Relaxed surfaces of Hf3Ni4As4 (Immm)

Miller indices refer to the conventional cell with roughly a = 13.2 Å, b = 6.5 Å, c = 3.9 Å. A slab's termination, or an adsorbate's site, needn't be the most stable one. Unless it was free, the lattice is the bulk crystal's, which may come from another functional.

A (110) slab (8 As, 6 Hf and 8 Ni atoms), relaxed in RPBE:
22
Lattice="3.7891 0 0 1.8946 7.3228 0 0 0 25.8795" pbc="T T F"
As 3.789 4.565 7.787
Hf 1.895 2.612 7.895
As 3.789 0.729 8.035
Ni 3.789 6.827 8.212
Hf 1.895 5.528 9.685
Ni 3.789 3.068 9.774
Ni 1.895 1.185 10.101
As 1.895 3.257 11.246
As 3.789 6.625 11.526
Hf 3.789 1.395 12.203
Ni 3.789 4.374 12.22
Ni 1.895 2.949 13.66
Hf 1.895 5.928 13.676
As 1.895 0.698 14.354
As 3.789 4.066 14.633
Ni 3.789 6.138 15.779
Ni 1.895 4.255 16.106
Hf 3.789 1.795 16.195
Ni 1.895 0.496 17.668
As 1.895 6.594 17.844
Hf 3.789 4.711 17.985
As 1.895 2.758 18.093

A (110) slab with H added as an adsorbate (16 As, 1 H, 12 Hf and 16 Ni atoms), relaxed in RPBE with the first 22 atoms held:
45
Lattice="1.8946 7.3228 0 -7.5782 0 0 0 0 25.8795" pbc="T T F"
As -3.789 4.565 6.537
As 0 4.565 6.537
Hf -5.684 2.612 6.645
Hf -1.895 2.612 6.645
As -3.789 0.729 6.785
As 0 0.729 6.785
Ni -3.789 6.827 6.962
Ni 0 6.827 6.962
Hf -5.684 5.528 8.435
Hf -1.895 5.528 8.435
Ni -3.789 3.068 8.524
Ni 0 3.068 8.524
Ni -5.684 1.185 8.851
Ni -1.895 1.185 8.851
As -5.684 3.257 9.996
As -1.895 3.257 9.996
As -3.789 6.625 10.276
As 0 6.625 10.276
Hf -3.789 1.395 10.953
Hf 0 1.395 10.953
Ni -3.789 4.374 10.97
Ni 0 4.374 10.97
Ni -5.674 2.956 12.42
Ni -1.904 2.956 12.416
Hf -5.678 5.928 12.439
Hf -1.899 5.923 12.433
As -5.676 0.698 13.083
As -1.902 0.698 13.084
As -3.789 4.073 13.392
As 0 4.053 13.366
Ni -0.004 6.123 14.505
Ni -3.783 6.152 14.519
Hf -3.79 1.804 14.948
Hf -0.001 1.792 14.922
Ni -5.701 4.272 14.858
Ni -1.878 4.263 14.857
Ni -5.688 0.51 16.345
As -5.673 6.502 16.346
Ni -1.891 0.473 16.353
As -1.906 6.514 16.366
As -5.695 2.74 16.83
As -1.885 2.724 16.825
Hf -0.005 4.666 16.757
Hf -3.785 4.665 16.96
H -3.782 4.942 18.804

A (110) slab with H added as an adsorbate (16 As, 1 H, 12 Hf and 16 Ni atoms), relaxed in RPBE with the first 22 atoms held:
45
Lattice="1.8946 7.3228 0 -7.5782 0 0 0 0 25.8795" pbc="T T F"
As -3.789 4.565 6.537
As 0 4.565 6.537
Hf -5.684 2.612 6.645
Hf -1.895 2.612 6.645
As -3.789 0.729 6.785
As 0 0.729 6.785
Ni -3.789 6.827 6.962
Ni 0 6.827 6.962
Hf -5.684 5.528 8.435
Hf -1.895 5.528 8.435
Ni -3.789 3.068 8.524
Ni 0 3.068 8.524
Ni -5.684 1.185 8.851
Ni -1.895 1.185 8.851
As -5.684 3.257 9.996
As -1.895 3.257 9.996
As -3.789 6.625 10.276
As 0 6.625 10.276
Hf -3.789 1.395 10.953
Hf 0 1.395 10.953
Ni -3.789 4.374 10.97
Ni 0 4.374 10.97
Ni -5.669 2.966 12.411
Ni -1.915 2.977 12.412
Hf -5.678 5.935 12.431
Hf -1.903 5.94 12.455
As -5.686 0.701 13.073
As -1.89 0.721 13.087
As 0.001 4.024 13.381
As -3.797 4.105 13.391
Ni 0.041 6.112 14.46
Ni -3.837 6.213 14.636
Ni -1.915 4.221 14.832
Hf -3.864 1.778 14.937
Ni -5.672 4.161 14.866
Hf 0.078 1.739 14.972
As -1.863 6.472 16.115
As -5.725 6.504 16.233
Ni -1.914 0.498 16.325
Hf 0.006 4.619 16.702
Ni -5.665 0.333 16.804
As -1.93 2.74 16.827
As -5.656 2.687 16.926
Hf -3.797 4.749 16.886
H -3.75 6.419 18.064

A (110) slab (16 As, 12 Hf and 16 Ni atoms), relaxed in RPBE with the first 22 atoms held:
44
Lattice="1.8946 7.3228 0 -7.5782 0 0 0 0 25.8795" pbc="T T F"
As -3.789 4.565 6.537
As 0 4.565 6.537
Hf -5.684 2.612 6.645
Hf -1.895 2.612 6.645
As -3.789 0.729 6.785
As 0 0.729 6.785
Ni -3.789 6.827 6.962
Ni 0 6.827 6.962
Hf -5.684 5.528 8.435
Hf -1.895 5.528 8.435
Ni -3.789 3.068 8.524
Ni 0 3.068 8.524
Ni -5.684 1.185 8.851
Ni -1.895 1.185 8.851
As -5.684 3.257 9.996
As -1.895 3.257 9.996
As -3.789 6.625 10.276
As 0 6.625 10.276
Hf -3.789 1.395 10.953
Hf 0 1.395 10.953
Ni -3.789 4.374 10.97
Ni 0 4.374 10.97
Ni -1.879 2.943 12.394
Ni -5.697 2.96 12.403
Hf -1.904 5.916 12.439
Hf -5.673 5.936 12.46
As -5.659 0.701 13.083
As -1.923 0.699 13.096
As -3.788 4.023 13.397
As -0.001 4.063 13.379
Ni -0.061 6.149 14.537
Ni -3.721 6.152 14.547
Ni -5.691 4.234 14.823
Ni -1.89 4.215 14.821
Hf 0.02 1.741 14.938
Hf -3.825 1.697 15.022
As -5.67 6.498 16.115
Ni -5.626 0.443 16.6
Ni -1.955 0.364 16.584
Hf -3.642 4.771 16.746
Hf -0.147 4.77 16.745
As -1.893 2.698 16.796
As -5.691 2.814 16.83
As -1.904 6.688 17.578

A (110) slab with Cl added as an adsorbate (16 As, 1 Cl, 12 Hf and 16 Ni atoms), relaxed in RPBE with the first 22 atoms held:
45
Lattice="1.8946 7.3228 0 -7.5782 0 0 0 0 25.8795" pbc="T T F"
As -3.789 4.565 6.537
As 0 4.565 6.537
Hf -5.684 2.612 6.645
Hf -1.895 2.612 6.645
As -3.789 0.729 6.785
As 0 0.729 6.785
Ni -3.789 6.827 6.962
Ni 0 6.827 6.962
Hf -5.684 5.528 8.435
Hf -1.895 5.528 8.435
Ni -3.789 3.068 8.524
Ni 0 3.068 8.524
Ni -5.684 1.185 8.851
Ni -1.895 1.185 8.851
As -5.684 3.257 9.996
As -1.895 3.257 9.996
As -3.789 6.625 10.276
As 0 6.625 10.276
Hf -3.789 1.395 10.953
Hf 0 1.395 10.953
Ni -3.789 4.374 10.97
Ni 0 4.374 10.97
Ni -5.676 2.954 12.416
Ni -1.902 2.962 12.416
Hf -5.681 5.929 12.437
Hf -1.898 5.929 12.437
As -5.671 0.696 13.087
As -1.905 0.704 13.082
As -3.791 4.079 13.383
As 0.001 4.05 13.371
Ni -3.801 6.147 14.538
Ni 0.005 6.12 14.499
Hf -3.789 1.821 14.946
Hf 0.003 1.78 14.909
Ni -5.687 4.261 14.862
Ni -1.894 4.267 14.86
As -5.67 6.493 16.309
As -1.906 6.491 16.292
Ni -5.68 0.509 16.361
Ni -1.896 0.466 16.359
Hf -0.002 4.657 16.749
As -5.691 2.744 16.826
As -1.881 2.722 16.814
Hf -3.782 4.677 17.048
Cl -3.773 4.967 19.409
